Relaxed surfaces of ErOsSi (Pnma)

Miller indices refer to the conventional cell with roughly a = 7.0 Å, b = 4.2 Å, c = 7.1 Å. A slab's termination, or an adsorbate's site, needn't be the most stable one. Unless it was free, the lattice is the bulk crystal's, which may come from another functional.

A (101) slab with N added as an adsorbate (Er16NOs16Si16), relaxed in RPBE with the first 24 atoms held:
49
Lattice="8.5609 0 0 0 10.0672 0 0 0 23.5584" pbc="T T F"
Er 1.07 1.592 6.455
Er 5.351 1.592 6.455
Er 3.21 6.748 6.46
Er 7.491 6.748 6.46
Si 1.07 4.519 6.573
Si 5.351 4.519 6.573
Os 3.21 9.65 7.118
Os 7.491 9.65 7.118
Os 3.21 3.931 7.512
Os 7.491 3.931 7.512
Si 1.07 8.567 7.508
Si 5.351 8.567 7.508
Os 1.07 6.22 8.369
Os 5.351 6.22 8.369
Si 3.21 1.592 8.494
Si 7.491 1.592 8.494
Os 1.07 0.486 9.131
Os 5.351 0.486 9.131
Si 3.21 5.391 9.515
Si 7.491 5.391 9.515
Er 1.07 3.378 9.56
Er 5.351 3.378 9.56
Er 3.21 8.47 9.648
Er 7.491 8.47 9.648
Er 1.07 6.439 11.358
Er 5.351 6.463 11.396
Er 3.204 1.481 11.506
Er 7.497 1.481 11.506
Si 1.07 9.496 11.526
Si 5.351 9.537 11.516
Os 3.192 4.381 11.944
Os 7.509 4.381 11.945
Si 1.07 3.249 12.54
Si 5.351 3.223 12.606
Os 3.224 8.724 12.652
Os 7.477 8.724 12.652
Os 1.07 0.881 13.503
Os 5.35 0.889 13.542
Si 3.173 6.345 13.469
Si 7.528 6.345 13.469
Os 5.35 5.252 13.873
Os 1.07 5.169 14.084
Si 3.208 0.311 14.47
Si 7.492 0.31 14.47
Er 1.07 8.145 14.504
Er 5.351 8.083 14.528
Er 3.102 3.167 14.78
Er 7.599 3.166 14.781
N 1.071 4.113 15.575

A (101) slab with N added as an adsorbate (Er16NOs16Si16), relaxed in RPBE with the first 24 atoms held:
49
Lattice="8.5609 0 0 0 10.0672 0 0 0 23.5584" pbc="T T F"
Er 1.07 1.592 6.455
Er 5.351 1.592 6.455
Er 3.21 6.748 6.46
Er 7.491 6.748 6.46
Si 1.07 4.519 6.573
Si 5.351 4.519 6.573
Os 3.21 9.65 7.118
Os 7.491 9.65 7.118
Os 3.21 3.931 7.512
Os 7.491 3.931 7.512
Si 1.07 8.567 7.508
Si 5.351 8.567 7.508
Os 1.07 6.22 8.369
Os 5.351 6.22 8.369
Si 3.21 1.592 8.494
Si 7.491 1.592 8.494
Os 1.07 0.486 9.131
Os 5.351 0.486 9.131
Si 3.21 5.391 9.515
Si 7.491 5.391 9.515
Er 1.07 3.378 9.56
Er 5.351 3.378 9.56
Er 3.21 8.47 9.648
Er 7.491 8.47 9.648
Er 1.027 6.461 11.428
Er 5.393 6.461 11.428
Er 3.21 1.472 11.506
Er 7.491 1.478 11.497
Si 1.038 9.504 11.533
Si 5.383 9.504 11.533
Os 3.21 4.358 11.904
Os 7.491 4.356 11.933
Os 3.21 8.724 12.516
Si 1.072 3.264 12.591
Si 5.348 3.264 12.591
Os 7.491 8.675 12.662
Si 3.21 6.37 13.439
Os 1.08 0.889 13.53
Os 5.341 0.889 13.53
Si 7.491 6.407 13.67
Os 1.084 5.295 13.926
Os 5.336 5.295 13.926
Si 7.491 0.334 14.404
Si 3.21 0.249 14.531
Er 3.21 3.308 14.619
Er 7.491 3.287 14.612
Er 1.298 8.225 14.91
Er 5.123 8.225 14.91
N 3.21 8.984 15.702

A (101) slab with N added as an adsorbate (Er16NOs16Si16), relaxed in RPBE with the first 24 atoms held:
49
Lattice="8.5609 0 0 0 10.0672 0 0 0 23.5584" pbc="T T F"
Er 1.07 1.592 6.455
Er 5.351 1.592 6.455
Er 3.21 6.748 6.46
Er 7.491 6.748 6.46
Si 1.07 4.519 6.573
Si 5.351 4.519 6.573
Os 3.21 9.65 7.118
Os 7.491 9.65 7.118
Os 3.21 3.931 7.512
Os 7.491 3.931 7.512
Si 1.07 8.567 7.508
Si 5.351 8.567 7.508
Os 1.07 6.22 8.369
Os 5.351 6.22 8.369
Si 3.21 1.592 8.494
Si 7.491 1.592 8.494
Os 1.07 0.486 9.131
Os 5.351 0.486 9.131
Si 3.21 5.391 9.515
Si 7.491 5.391 9.515
Er 1.07 3.378 9.56
Er 5.351 3.378 9.56
Er 3.21 8.47 9.648
Er 7.491 8.47 9.648
Er 1.07 6.422 11.418
Er 5.351 6.427 11.426
Er 3.216 1.415 11.494
Er 7.485 1.415 11.494
Si 5.351 9.478 11.528
Si 1.07 9.487 11.581
Os 3.205 4.315 11.94
Os 7.496 4.315 11.94
Si 1.07 3.219 12.459
Si 5.351 3.221 12.523
Os 3.207 8.684 12.687
Os 7.494 8.684 12.687
Os 5.351 0.834 13.547
Si 3.161 6.283 13.536
Si 7.541 6.283 13.536
Os 1.07 0.988 13.676
Os 5.351 5.221 13.925
Os 1.07 5.08 13.952
Si 3.237 0.217 14.52
Si 7.464 0.217 14.52
N 1.07 2.984 14.515
Er 1.07 8.082 14.54
Er 3.344 3.115 14.646
Er 7.357 3.115 14.646
Er 5.351 8.07 14.599
